Relaxed structures from a DFT study of Ag at the Σ7 (21-30)[0001] symmetric tilt grain boundary in hcp Ru

They can include metastable forms and reference structures, such as a clean host or a free molecule. Learned potentials proposed many of the starting structures, and made any amorphous part.

A periodic cell (AgRu95), relaxed in r2SCAN:
96
Lattice="10.8164 0 0 -5.4082 9.3673 0 0 0 12.787" pbc="T T T"
Ag -0.002 1.56 1.064
Ru 2.741 1.559 1.065
Ru 5.406 1.557 1.064
Ru 8.071 1.558 1.064
Ru -1.371 3.937 1.064
Ru 1.368 3.938 1.065
Ru 4.054 3.902 1.064
Ru 6.759 3.902 1.064
Ru -2.702 6.246 1.064
Ru -0.001 6.242 1.064
Ru 2.699 6.246 1.064
Ru 5.407 6.246 1.064
Ru -4.037 8.555 1.064
Ru -1.356 8.587 1.064
Ru 1.352 8.587 1.064
Ru 4.032 8.554 1.065
Ru 1.367 0.77 3.248
Ru 4.059 0.781 3.201
Ru 6.753 0.781 3.201
Ru 9.445 0.771 3.247
Ru -0.002 3.142 3.246
Ru 2.699 3.122 3.19
Ru 5.406 3.123 3.198
Ru 8.112 3.12 3.19
Ru -1.358 5.468 3.201
Ru 1.353 5.468 3.2
Ru 4.054 5.464 3.198
Ru 6.757 5.464 3.198
Ru -2.705 7.802 3.2
Ru -0.003 7.806 3.196
Ru 2.701 7.802 3.201
Ru 5.406 7.809 3.191
Ru -0.002 1.56 5.332
Ru 2.707 1.561 5.33
Ru 5.406 1.562 5.329
Ru 8.105 1.561 5.331
Ru -1.357 3.907 5.33
Ru 1.353 3.907 5.33
Ru 4.052 3.901 5.325
Ru 6.76 3.901 5.325
Ru -2.707 6.243 5.329
Ru -0.002 6.245 5.325
Ru 2.703 6.244 5.329
Ru 5.406 6.247 5.325
Ru -4.055 8.581 5.33
Ru -1.354 8.585 5.325
Ru 1.349 8.585 5.325
Ru 4.051 8.582 5.33
Ru 1.351 0.78 7.458
Ru 4.055 0.78 7.458
Ru 6.757 0.78 7.458
Ru 9.461 0.78 7.458
Ru -0.002 3.123 7.458
Ru 2.702 3.123 7.458
Ru 5.406 3.124 7.458
Ru 8.109 3.123 7.457
Ru -1.355 5.465 7.458
Ru 1.35 5.465 7.458
Ru 4.055 5.464 7.458
Ru 6.757 5.464 7.457
Ru -2.706 7.805 7.458
Ru -0.003 7.806 7.458
Ru 2.701 7.805 7.458
Ru 5.405 7.804 7.458
Ru -0.002 1.561 9.584
Ru 2.708 1.561 9.585
Ru 5.406 1.562 9.586
Ru 8.105 1.561 9.585
Ru -1.357 3.907 9.585
Ru 1.353 3.907 9.586
Ru 4.052 3.901 9.59
Ru 6.761 3.901 9.591
Ru -2.707 6.243 9.587
Ru -0.002 6.245 9.59
Ru 2.704 6.243 9.587
Ru 5.406 6.247 9.59
Ru -4.055 8.581 9.585
Ru -1.353 8.585 9.59
Ru 1.349 8.585 9.59
Ru 4.051 8.582 9.585
Ru 1.367 0.771 11.668
Ru 4.059 0.781 11.714
Ru 6.753 0.781 11.714
Ru 9.445 0.77 11.669
Ru -0.003 3.141 11.669
Ru 2.699 3.121 11.724
Ru 5.406 3.123 11.717
Ru 8.113 3.121 11.725
Ru -1.357 5.468 11.715
Ru 1.353 5.467 11.714
Ru 4.054 5.464 11.717
Ru 6.757 5.465 11.717
Ru -2.705 7.802 11.714
Ru -0.002 7.806 11.719
Ru 2.701 7.802 11.715
Ru 5.406 7.809 11.724

A periodic cell (AgRu96), relaxed in r2SCAN:
97
Lattice="10.8164 0 0 -5.4082 9.3673 0 0 0 12.787" pbc="T T T"
Ru 8.222 1.304 1.133
Ru -1.234 3.646 1.148
Ru 6.899 3.641 1.147
Ru -2.584 5.985 1.121
Ru 0.124 5.983 1.141
Ru 2.823 5.988 1.146
Ru -1.238 8.332 1.136
Ru 1.481 8.335 1.125
Ru 4.178 8.326 1.121
Ru 0.094 1.317 1.193
Ru 5.532 1.304 1.151
Ru 1.37 3.691 1.247
Ru 5.532 6.008 1.153
Ru -3.935 8.318 1.191
Ru 2.839 1.201 1.284
Ru 4.348 3.748 1.333
Ru 0.119 7.55 3.247
Ru 1.448 0.513 3.289
Ru 4.195 0.51 3.291
Ru 6.879 0.519 3.263
Ru 9.563 0.517 3.26
Ru 5.563 2.849 3.31
Ru 0.094 2.863 3.296
Ru 2.826 2.872 3.283
Ru 8.228 2.863 3.261
Ru -1.243 5.211 3.252
Ru 1.464 5.226 3.283
Ru 6.884 5.212 3.263
Ru 4.176 5.25 3.312
Ru -2.587 7.538 3.259
Ru 5.521 7.547 3.267
Ru 2.821 7.554 3.259
Ru 0.091 1.288 5.348
Ru 2.807 1.303 5.395
Ru 5.554 1.314 5.363
Ru 8.217 1.297 5.38
Ru 1.46 3.64 5.392
Ru 4.161 3.639 5.406
Ru -1.269 3.657 5.381
Ru 6.875 3.654 5.396
Ru -2.593 5.984 5.386
Ru 0.087 6 5.372
Ru 2.838 6.005 5.364
Ru 5.527 5.984 5.396
Ru -3.948 8.301 5.381
Ru -1.24 8.296 5.37
Ru 1.465 8.326 5.378
Ru 4.16 8.326 5.38
Ru 1.361 0.476 7.422
Ru 4.265 0.485 7.38
Ru 0.016 2.8 7.413
Ru 1.477 5.309 7.389
Ru 6.869 0.517 7.508
Ru 9.562 0.519 7.488
Ru 5.515 2.848 7.504
Ru 2.792 2.854 7.542
Ru 8.188 2.852 7.503
Ru -1.25 5.214 7.516
Ru 4.151 5.208 7.501
Ru 6.87 5.205 7.529
Ru -2.588 7.533 7.516
Ru 0.106 7.545 7.489
Ru 2.814 7.542 7.514
Ru 5.49 7.52 7.501
Ru 2.901 0.76 9.314
Ru 1.028 3.962 9.32
Ru 0.047 1.285 9.595
Ru 5.503 1.3 9.648
Ru 8.22 1.301 9.65
Ru -1.36 3.607 9.644
Ru 4.306 3.722 9.58
Ru -4.039 8.243 9.606
Ru 6.85 3.621 9.652
Ru -2.608 5.974 9.652
Ru 2.803 5.966 9.654
Ru 5.49 5.973 9.65
Ru 0.098 6.108 9.705
Ru -1.132 8.247 9.723
Ru 1.445 8.312 9.659
Ru 4.17 8.329 9.659
Ru 2.345 2.585 10.366
Ag 1.453 0.496 11.805
Ru 4.197 0.528 11.8
Ru 6.867 0.535 11.79
Ru 9.531 0.516 11.796
Ru 0.049 2.905 11.801
Ru 5.537 2.866 11.8
Ru 8.226 2.866 11.796
Ru -1.246 5.197 11.789
Ru 1.47 5.172 11.802
Ru 4.194 5.224 11.8
Ru 6.863 5.203 11.79
Ru -2.577 7.51 11.791
Ru 0.13 7.547 11.841
Ru 2.822 7.534 11.792
Ru 5.503 7.5 11.794
Ru 2.983 2.956 12.393

A periodic cell (Ru96), relaxed in r2SCAN:
96
Lattice="10.8164 0 0 -5.4082 9.3673 0 0 0 12.787" pbc="T T T"
Ru 0.117 1.32 1.116
Ru 2.821 1.32 1.116
Ru 5.526 1.32 1.116
Ru 8.23 1.32 1.116
Ru -1.235 3.662 1.116
Ru 1.469 3.662 1.116
Ru 4.174 3.662 1.116
Ru 6.878 3.662 1.116
Ru -2.587 6.004 1.116
Ru 0.117 6.004 1.116
Ru 2.821 6.004 1.116
Ru 5.526 6.004 1.116
Ru -3.939 8.346 1.116
Ru -1.235 8.346 1.116
Ru 1.47 8.346 1.116
Ru 4.174 8.346 1.116
Ru 1.469 0.54 3.247
Ru 4.173 0.54 3.247
Ru 6.877 0.54 3.247
Ru 9.582 0.54 3.247
Ru 0.117 2.882 3.247
Ru 2.821 2.882 3.247
Ru 5.525 2.882 3.247
Ru 8.229 2.882 3.247
Ru -1.235 5.224 3.247
Ru 1.469 5.224 3.247
Ru 4.173 5.224 3.247
Ru 6.877 5.224 3.247
Ru -2.587 7.566 3.247
Ru 0.117 7.566 3.247
Ru 2.821 7.566 3.247
Ru 5.525 7.566 3.247
Ru 0.117 1.32 5.378
Ru 2.821 1.32 5.378
Ru 5.526 1.32 5.378
Ru 8.23 1.32 5.378
Ru -1.235 3.662 5.378
Ru 1.47 3.662 5.378
Ru 4.174 3.662 5.378
Ru 6.878 3.662 5.378
Ru -2.587 6.004 5.378
Ru 0.117 6.004 5.378
Ru 2.821 6.004 5.378
Ru 5.526 6.004 5.378
Ru -3.939 8.346 5.378
Ru -1.235 8.346 5.378
Ru 1.47 8.346 5.378
Ru 4.174 8.346 5.378
Ru 1.469 0.54 7.509
Ru 4.173 0.54 7.51
Ru 6.877 0.54 7.509
Ru 9.582 0.54 7.51
Ru 0.117 2.882 7.509
Ru 2.821 2.882 7.51
Ru 5.525 2.882 7.509
Ru 8.229 2.882 7.509
Ru -1.235 5.224 7.509
Ru 1.469 5.224 7.509
Ru 4.173 5.224 7.509
Ru 6.877 5.224 7.509
Ru -2.587 7.566 7.509
Ru 0.117 7.566 7.509
Ru 2.821 7.566 7.509
Ru 5.525 7.566 7.509
Ru 0.117 1.32 9.641
Ru 2.821 1.32 9.641
Ru 5.526 1.32 9.641
Ru 8.23 1.32 9.641
Ru -1.235 3.662 9.641
Ru 1.47 3.662 9.641
Ru 4.174 3.662 9.641
Ru 6.878 3.662 9.641
Ru -2.587 6.004 9.641
Ru 0.117 6.004 9.641
Ru 2.821 6.004 9.641
Ru 5.526 6.004 9.641
Ru -3.939 8.346 9.641
Ru -1.235 8.346 9.641
Ru 1.47 8.346 9.641
Ru 4.174 8.346 9.641
Ru 1.469 0.54 11.772
Ru 4.173 0.54 11.772
Ru 6.877 0.54 11.772
Ru 9.582 0.54 11.772
Ru 0.117 2.882 11.772
Ru 2.821 2.882 11.772
Ru 5.525 2.882 11.772
Ru 8.229 2.882 11.772
Ru -1.235 5.224 11.772
Ru 1.469 5.224 11.772
Ru 4.173 5.224 11.772
Ru 6.877 5.224 11.772
Ru -2.587 7.566 11.772
Ru 0.117 7.566 11.772
Ru 2.821 7.566 11.772
Ru 5.525 7.566 11.772

A periodic cell (AgRu107), relaxed in r2SCAN with the first 16 atoms held:
108
Lattice="4.2623 7.1544 0 -4.2623 7.1544 0 0 0 24.4834" pbc="T T T"
Ru 1.066 2.713 0.559
Ru -1.065 4.311 0.594
Ru 1.066 9.867 0.559
Ru -1.065 11.465 0.594
Ru -3.196 7.284 0.99
Ru 1.066 7.285 0.99
Ru -1.065 8.839 1.774
Ru 3.197 8.84 1.774
Ru 1.066 2.329 22.514
Ru 1.066 9.484 22.514
Ru -1.065 6.449 23.426
Ru 3.197 6.448 23.426
Ru 1.066 4.989 23.677
Ru 1.066 12.144 23.677
Ru -1.065 8.812 23.876
Ru 3.197 8.812 23.876
Ru 1.066 4.817 2.064
Ru 1.066 11.971 2.064
Ru -1.065 6.303 2.333
Ru 3.197 6.303 2.335
Ru 1.066 2.24 3.124
Ru 1.066 9.395 3.124
Ru -1.065 3.788 3.296
Ru -1.066 10.942 3.296
Ru -3.196 6.852 3.825
Ru 1.066 6.852 3.826
Ru -1.065 8.369 4.281
Ru 3.198 8.367 4.28
Ru 1.067 4.302 4.766
Ru 1.065 11.456 4.766
Ru -1.065 5.842 5.025
Ru 3.198 5.842 5.028
Ru -3.196 8.89 5.728
Ru 1.066 8.889 5.727
Ru -1.065 3.271 5.969
Ru -1.065 10.423 5.976
Ru -3.197 6.355 6.51
Ru 1.065 6.355 6.51
Ru -1.065 7.879 6.912
Ru 3.197 7.879 6.907
Ru 1.066 3.799 7.431
Ru 1.065 10.953 7.431
Ru -1.065 5.332 7.66
Ru -1.065 12.485 7.666
Ru -3.194 8.408 8.386
Ru 1.063 8.408 8.386
Ru -1.065 2.783 8.659
Ru -1.065 9.941 8.664
Ru -3.199 5.847 9.098
Ru 1.07 5.847 9.099
Ru -1.065 7.364 9.53
Ru 3.197 7.364 9.523
Ru 1.08 3.288 10.13
Ru 1.053 10.443 10.13
Ru -1.066 4.822 10.255
Ru -1.066 12.001 10.29
Ru -3.166 7.87 11.117
Ru 1.036 7.87 11.116
Ru -1.065 2.283 11.306
Ru -1.066 9.361 11.428
Ru -3.174 5.507 11.631
Ru 1.042 5.507 11.631
Ru 1.041 2.826 12.832
Ru -1.065 4.441 12.805
Ru 1.092 9.98 12.832
Ru -1.065 11.577 12.819
Ag 3.197 7.136 12.915
Ru -1.066 7.014 13.237
Ru -3.168 5.475 14.026
Ru 1.039 5.476 14.026
Ru -1.065 9.494 14.309
Ru -1.065 2.361 14.375
Ru -3.171 7.977 14.614
Ru 1.039 7.977 14.615
Ru -1.065 4.898 15.383
Ru -1.065 12.073 15.383
Ru 1.071 3.371 15.561
Ru 1.06 10.526 15.561
Ru -1.065 7.459 16.092
Ru 3.197 7.441 16.151
Ru -3.19 5.939 16.542
Ru 1.06 5.938 16.543
Ru -1.065 2.854 17.025
Ru -1.065 10.024 17.016
Ru -3.19 8.476 17.287
Ru 1.06 8.475 17.287
Ru -1.065 5.427 17.997
Ru 3.197 5.424 17.999
Ru 1.064 3.89 18.242
Ru 1.068 11.045 18.242
Ru -1.066 7.962 18.769
Ru 3.197 7.963 18.756
Ru -3.193 6.439 19.175
Ru 1.063 6.439 19.175
Ru -1.065 3.366 19.702
Ru -1.066 10.517 19.698
Ru 1.065 1.832 19.92
Ru 1.067 8.986 19.92
Ru -1.065 5.912 20.649
Ru 3.197 5.911 20.65
Ru 1.067 4.385 20.924
Ru 1.065 11.54 20.924
Ru -1.065 8.473 21.353
Ru 3.197 8.469 21.355
Ru -3.197 6.957 21.802
Ru 1.066 6.958 21.802
Ru -1.065 3.902 22.404
Ru -1.065 11.055 22.404

A periodic cell (AgRu107), relaxed in r2SCAN with the first 16 atoms held:
108
Lattice="4.2623 7.1544 0 -4.2623 7.1544 0 0 0 24.4834" pbc="T T T"
Ru 1.066 2.713 0.559
Ru -1.065 4.311 0.594
Ru 1.066 9.867 0.559
Ru -1.065 11.465 0.594
Ru -3.196 7.284 0.99
Ru 1.066 7.285 0.99
Ru -1.065 8.839 1.774
Ru 3.197 8.84 1.774
Ru 1.066 2.329 22.514
Ru 1.066 9.484 22.514
Ru -1.065 6.449 23.426
Ru 3.197 6.448 23.426
Ru 1.066 4.989 23.677
Ru 1.066 12.144 23.677
Ru -1.065 8.812 23.876
Ru 3.197 8.812 23.876
Ru 1.066 4.806 2.068
Ru 1.067 11.96 2.068
Ru -1.065 6.292 2.339
Ru 3.197 6.292 2.341
Ru 1.067 2.209 3.127
Ru 1.065 9.364 3.127
Ru -1.065 3.764 3.296
Ru -1.065 10.921 3.292
Ru -3.199 6.82 3.834
Ru 1.069 6.821 3.834
Ru -1.065 8.331 4.301
Ru 3.198 8.332 4.286
Ru 1.068 4.261 4.771
Ru 1.064 11.415 4.771
Ru -1.064 5.801 5.024
Ru 3.198 5.805 5.03
Ru -3.202 8.845 5.741
Ru 1.072 8.845 5.74
Ru -1.064 3.236 6.003
Ru -1.064 10.375 5.995
Ru -3.196 6.303 6.51
Ru 1.066 6.303 6.509
Ru -1.065 7.818 6.869
Ru 3.197 7.818 6.912
Ru 1.064 3.75 7.447
Ru 1.068 10.905 7.447
Ru -1.065 5.276 7.664
Ru -1.065 12.412 7.66
Ru -3.235 8.33 8.389
Ru 1.106 8.33 8.389
Ru -1.065 9.883 8.642
Ru -1.065 2.702 8.673
Ru -3.249 5.783 9.086
Ru 1.121 5.784 9.086
Ru 3.198 7.325 9.622
Ag -1.065 7.327 9.766
Ru 1.09 3.169 10.161
Ru -1.065 4.693 10.241
Ru 1.044 10.324 10.161
Ru -1.064 11.92 10.281
Ru -3.272 7.915 11.365
Ru 1.144 7.915 11.365
Ru -1.065 2.241 11.468
Ru -1.064 9.386 11.544
Ru -3.157 5.499 11.59
Ru 1.027 5.499 11.59
Ru -1.065 4.521 12.812
Ru -1.064 11.671 12.801
Ru 1.062 2.95 12.869
Ru 1.072 10.105 12.869
Ru -1.065 7.087 13.252
Ru 3.197 7.098 13.276
Ru -3.203 5.534 14.005
Ru 1.074 5.533 14.005
Ru -1.064 2.423 14.332
Ru -1.064 9.568 14.318
Ru -3.202 8.072 14.577
Ru 1.073 8.073 14.577
Ru -1.065 4.978 15.375
Ru -1.065 12.137 15.375
Ru 1.068 3.44 15.56
Ru 1.065 10.595 15.56
Ru -1.064 7.521 16.07
Ru 3.198 7.52 16.078
Ru -3.194 5.999 16.528
Ru 1.065 5.999 16.528
Ru -1.064 2.913 17.026
Ru -1.065 10.067 17.026
Ru -3.195 8.525 17.28
Ru 1.066 8.525 17.28
Ru -1.065 5.471 17.986
Ru 3.198 5.473 17.984
Ru 1.067 3.938 18.237
Ru 1.066 11.093 18.237
Ru -1.065 8.002 18.757
Ru 3.197 8.004 18.759
Ru -3.196 6.476 19.17
Ru 1.066 6.476 19.17
Ru -1.065 3.399 19.691
Ru -1.065 10.553 19.69
Ru 1.067 1.867 19.912
Ru 1.066 9.021 19.913
Ru -1.065 5.934 20.648
Ru 3.197 5.934 20.648
Ru 1.066 4.405 20.924
Ru 1.066 11.56 20.924
Ru -1.065 8.495 21.346
Ru 3.198 8.494 21.346
Ru -3.196 6.973 21.799
Ru 1.066 6.973 21.799
Ru -1.065 3.908 22.403
Ru -1.065 11.062 22.402

A periodic cell (AgRu107), relaxed in r2SCAN with the first 16 atoms held:
108
Lattice="4.2623 7.1544 0 -4.2623 7.1544 0 0 0 24.4834" pbc="T T T"
Ru 1.066 2.713 0.559
Ru -1.065 4.311 0.594
Ru 1.066 9.867 0.559
Ru -1.065 11.465 0.594
Ru -3.196 7.284 0.99
Ru 1.066 7.285 0.99
Ru -1.065 8.839 1.774
Ru 3.197 8.84 1.774
Ru 1.066 2.329 22.514
Ru 1.066 9.484 22.514
Ru -1.065 6.449 23.426
Ru 3.197 6.448 23.426
Ru 1.066 4.989 23.677
Ru 1.066 12.144 23.677
Ru -1.065 8.812 23.876
Ru 3.197 8.812 23.876
Ru 1.067 4.808 2.071
Ru 1.066 11.963 2.07
Ru -1.064 6.297 2.34
Ru 3.196 6.296 2.341
Ru 1.066 2.223 3.127
Ru 1.066 9.378 3.127
Ru -1.065 3.773 3.3
Ru -1.066 10.927 3.299
Ru -3.196 6.834 3.831
Ru 1.066 6.836 3.834
Ru -1.065 8.35 4.287
Ru 3.199 8.35 4.287
Ru 1.067 4.278 4.769
Ru 1.066 11.432 4.768
Ru -1.064 5.818 5.029
Ru 3.197 5.818 5.029
Ru -3.196 8.857 5.749
Ru 1.066 8.86 5.739
Ru -1.068 3.245 5.985
Ru -1.061 10.399 5.986
Ru -3.196 6.325 6.507
Ru 1.066 6.322 6.516
Ru -1.061 7.84 6.918
Ru 3.193 7.84 6.918
Ru 1.066 3.77 7.438
Ru 1.066 10.928 7.452
Ru -1.069 5.298 7.669
Ru -1.06 12.452 7.669
Ru -3.196 8.366 8.363
Ru 1.066 8.361 8.39
Ru -1.06 2.734 8.668
Ru -1.07 9.888 8.668
Ru -3.195 5.828 9.109
Ru 1.067 5.787 9.103
Ru -1.024 7.339 9.585
Ru 3.157 7.339 9.584
Ru 1.067 3.256 10.133
Ru 1.067 10.379 10.122
Ru -1.055 4.778 10.256
Ru -1.075 11.934 10.256
Ag -3.196 7.875 11.323
Ru 1.067 7.922 11.252
Ru -1.113 2.267 11.431
Ru -1.016 9.421 11.433
Ru 1.065 5.524 11.621
Ru 1.066 12.505 11.594
Ru -1.06 4.514 12.818
Ru 1.066 10.085 12.843
Ru -1.07 11.668 12.818
Ru 1.067 2.981 12.88
Ru -0.989 7.079 13.226
Ru 3.12 7.08 13.225
Ru 1.067 5.495 14.019
Ru -3.196 5.56 13.991
Ru -1.063 2.401 14.315
Ru -1.066 9.555 14.314
Ru -3.196 8.061 14.583
Ru 1.066 8.064 14.597
Ru -1.072 4.965 15.381
Ru -1.057 12.119 15.381
Ru 1.066 10.589 15.547
Ru 1.066 3.423 15.57
Ru -1.064 7.51 16.076
Ru 3.198 7.509 16.076
Ru -3.195 5.992 16.536
Ru 1.067 5.989 16.528
Ru -1.068 2.904 17.022
Ru -1.061 10.058 17.023
Ru -3.196 8.515 17.274
Ru 1.067 8.514 17.276
Ru -1.064 5.464 17.988
Ru 3.197 5.464 17.988
Ru 1.067 3.93 18.238
Ru 1.067 11.086 18.236
Ru -1.065 7.995 18.757
Ru 3.197 7.995 18.757
Ru -3.196 6.468 19.17
Ru 1.066 6.471 19.172
Ru -1.065 3.393 19.69
Ru -1.065 10.547 19.69
Ru 1.066 1.861 19.911
Ru 1.066 9.017 19.912
Ru -1.065 5.93 20.648
Ru 3.197 5.93 20.648
Ru 1.066 4.401 20.922
Ru 1.066 11.556 20.923
Ru -1.065 8.491 21.345
Ru 3.198 8.491 21.345
Ru -3.196 6.971 21.799
Ru 1.066 6.971 21.799
Ru -1.065 3.907 22.403
Ru -1.065 11.062 22.403

A periodic cell (AgRu107), relaxed in r2SCAN with the first 16 atoms held:
108
Lattice="4.2623 7.1544 0 -4.2623 7.1544 0 0 0 24.4834" pbc="T T T"
Ru 1.066 2.713 0.559
Ru -1.065 4.311 0.594
Ru 1.066 9.867 0.559
Ru -1.065 11.465 0.594
Ru -3.196 7.284 0.99
Ru 1.066 7.285 0.99
Ru -1.065 8.839 1.774
Ru 3.197 8.84 1.774
Ru 1.066 2.329 22.514
Ru 1.066 9.484 22.514
Ru -1.065 6.449 23.426
Ru 3.197 6.448 23.426
Ru 1.066 4.989 23.677
Ru 1.066 12.144 23.677
Ru -1.065 8.812 23.876
Ru 3.197 8.812 23.876
Ru 1.066 4.828 2.064
Ru 1.066 11.982 2.064
Ru -1.065 6.314 2.335
Ru 3.197 6.314 2.335
Ru 1.066 2.268 3.128
Ru 1.066 9.421 3.128
Ru -1.065 3.81 3.295
Ru -1.065 10.965 3.296
Ru -3.196 6.883 3.826
Ru 1.066 6.883 3.827
Ru -1.065 8.406 4.292
Ru 3.198 8.406 4.292
Ru 1.066 4.34 4.767
Ru 1.066 11.495 4.767
Ru -1.065 5.88 5.032
Ru 3.198 5.88 5.032
Ru 1.066 1.791 5.734
Ru 1.066 8.947 5.733
Ru -1.065 3.325 5.983
Ru -1.065 10.479 5.983
Ru -3.197 6.407 6.517
Ru 1.066 6.41 6.516
Ru -1.064 7.935 6.905
Ru 3.197 7.935 6.905
Ru 1.066 3.867 7.435
Ru 1.066 11.023 7.437
Ru -1.063 5.399 7.687
Ru 3.196 5.398 7.687
Ru -3.196 8.464 8.392
Ru 1.066 8.463 8.39
Ru -1.068 2.851 8.65
Ru -1.062 10.005 8.65
Ru -3.196 5.944 9.128
Ru 1.066 5.943 9.136
Ru -1.065 7.464 9.6
Ru 3.197 7.465 9.6
Ru 1.066 3.374 10.106
Ru 1.066 10.541 10.125
Ru -1.073 4.918 10.285
Ru -1.058 12.072 10.285
Ru -3.196 8.031 11.099
Ru 1.067 8.036 11.082
Ru -1.063 2.368 11.364
Ru -1.067 9.523 11.364
Ru 1.066 5.464 11.642
Ru -3.196 5.526 11.665
Ru -0.986 7.059 12.46
Ru 3.12 7.058 12.458
Ru 1.066 2.971 12.794
Ru -1.063 4.502 12.849
Ru 1.066 10.078 12.828
Ru -1.066 11.656 12.849
Ru 1.066 5.542 14.031
Ru -3.196 5.384 14.059
Ru -1.117 2.293 14.259
Ru -1.012 9.447 14.261
Ag -3.196 7.904 14.376
Ru 1.066 7.938 14.449
Ru -1.057 4.843 15.411
Ru -1.073 11.997 15.411
Ru 1.066 3.316 15.543
Ru 1.066 10.442 15.558
Ru -1.023 7.403 16.1
Ru 3.154 7.403 16.1
Ru -3.196 5.892 16.553
Ru 1.066 5.857 16.555
Ru -1.06 2.808 17.009
Ru -1.069 9.962 17.009
Ru -3.196 8.436 17.308
Ru 1.066 8.43 17.281
Ru -1.068 5.383 18.006
Ru 3.2 5.383 18.006
Ru 1.066 3.852 18.238
Ru 1.066 11.012 18.224
Ru -1.061 7.919 18.748
Ru 3.193 7.919 18.749
Ru -3.196 6.407 19.181
Ru 1.066 6.404 19.174
Ru -1.069 3.333 19.689
Ru -1.062 10.487 19.689
Ru -3.197 8.942 19.899
Ru 1.066 8.945 19.909
Ru -1.065 5.888 20.651
Ru 3.197 5.888 20.651
Ru 1.066 4.365 20.924
Ru 1.066 11.52 20.925
Ru -1.066 8.456 21.352
Ru 3.199 8.456 21.352
Ru -3.196 6.941 21.799
Ru 1.066 6.943 21.798
Ru -1.064 3.89 22.404
Ru -1.065 11.044 22.404

A periodic cell (Ru108), relaxed in r2SCAN with the first 16 atoms held:
108
Lattice="4.2623 7.1544 0 -4.2623 7.1544 0 0 0 24.4834" pbc="T T T"
Ru 1.066 2.713 0.559
Ru -1.065 4.311 0.594
Ru 1.066 9.867 0.559
Ru -1.065 11.465 0.594
Ru -3.196 7.284 0.99
Ru 1.066 7.285 0.99
Ru -1.065 8.839 1.774
Ru 3.197 8.84 1.774
Ru 1.066 2.329 22.514
Ru 1.066 9.484 22.514
Ru -1.065 6.449 23.426
Ru 3.197 6.448 23.426
Ru 1.066 4.989 23.677
Ru 1.066 12.144 23.677
Ru -1.065 8.812 23.876
Ru 3.197 8.812 23.876
Ru 1.066 4.822 2.067
Ru 1.066 11.977 2.067
Ru -1.065 6.309 2.339
Ru 3.197 6.309 2.339
Ru 1.066 2.254 3.129
Ru 1.066 9.408 3.129
Ru -1.065 3.8 3.299
Ru -1.065 10.954 3.299
Ru -3.196 6.868 3.832
Ru 1.066 6.868 3.832
Ru -1.065 8.388 4.293
Ru 3.197 8.388 4.292
Ru 1.066 4.322 4.773
Ru 1.066 11.476 4.773
Ru -1.065 5.862 5.038
Ru 3.198 5.862 5.038
Ru -3.196 8.924 5.736
Ru 1.066 8.924 5.736
Ru -1.065 3.302 5.987
Ru -1.065 10.456 5.987
Ru -3.197 6.383 6.523
Ru 1.066 6.383 6.523
Ru -1.065 7.909 6.907
Ru 3.197 7.909 6.907
Ru 1.066 3.839 7.444
Ru 1.066 10.993 7.443
Ru -1.065 5.371 7.695
Ru 3.197 5.371 7.695
Ru -3.197 8.431 8.393
Ru 1.066 8.431 8.393
Ru -1.065 2.817 8.656
Ru -1.065 9.972 8.656
Ru -3.196 5.908 9.139
Ru 1.066 5.908 9.139
Ru -1.066 7.429 9.605
Ru 3.197 7.429 9.605
Ru 1.066 3.334 10.129
Ru 1.066 10.489 10.129
Ru -1.065 4.883 10.299
Ru -1.065 12.037 10.299
Ru -3.196 7.991 11.1
Ru 1.066 7.992 11.1
Ru -1.065 2.324 11.368
Ru -1.065 9.478 11.368
Ru -3.196 5.446 11.649
Ru 1.066 5.445 11.649
Ru -1.063 7.019 12.453
Ru 3.197 7.019 12.453
Ru 1.066 2.853 12.834
Ru 1.065 10.007 12.832
Ru -1.065 4.445 12.873
Ru -1.065 11.599 12.873
Ru -3.197 5.538 14.027
Ru 1.066 5.538 14.027
Ru -1.065 2.199 14.244
Ru -1.064 9.353 14.244
Ru -3.196 7.898 14.503
Ru 1.066 7.898 14.5
Ru -1.066 4.889 15.396
Ru -1.065 12.043 15.396
Ru 1.066 3.315 15.512
Ru 1.066 10.469 15.513
Ru -1.065 7.412 16.123
Ru 3.197 7.412 16.123
Ru -3.196 5.899 16.561
Ru 1.066 5.898 16.561
Ru -1.065 2.841 16.999
Ru -1.065 9.995 16.999
Ru -3.196 8.464 17.268
Ru 1.066 8.465 17.268
Ru -1.065 5.4 18.008
Ru 3.197 5.4 18.008
Ru 1.066 3.867 18.23
Ru 1.066 11.021 18.23
Ru -1.065 7.942 18.741
Ru 3.197 7.942 18.741
Ru -3.196 6.422 19.174
Ru 1.066 6.422 19.174
Ru -1.065 3.34 19.684
Ru -1.065 10.494 19.684
Ru 1.066 1.806 19.906
Ru 1.066 8.961 19.906
Ru -1.065 5.9 20.647
Ru 3.197 5.9 20.647
Ru 1.066 4.371 20.914
Ru 1.066 11.525 20.914
Ru -1.065 8.462 21.351
Ru 3.197 8.462 21.351
Ru -3.196 6.948 21.8
Ru 1.066 6.948 21.8
Ru -1.065 3.896 22.4
Ru -1.065 11.051 22.4
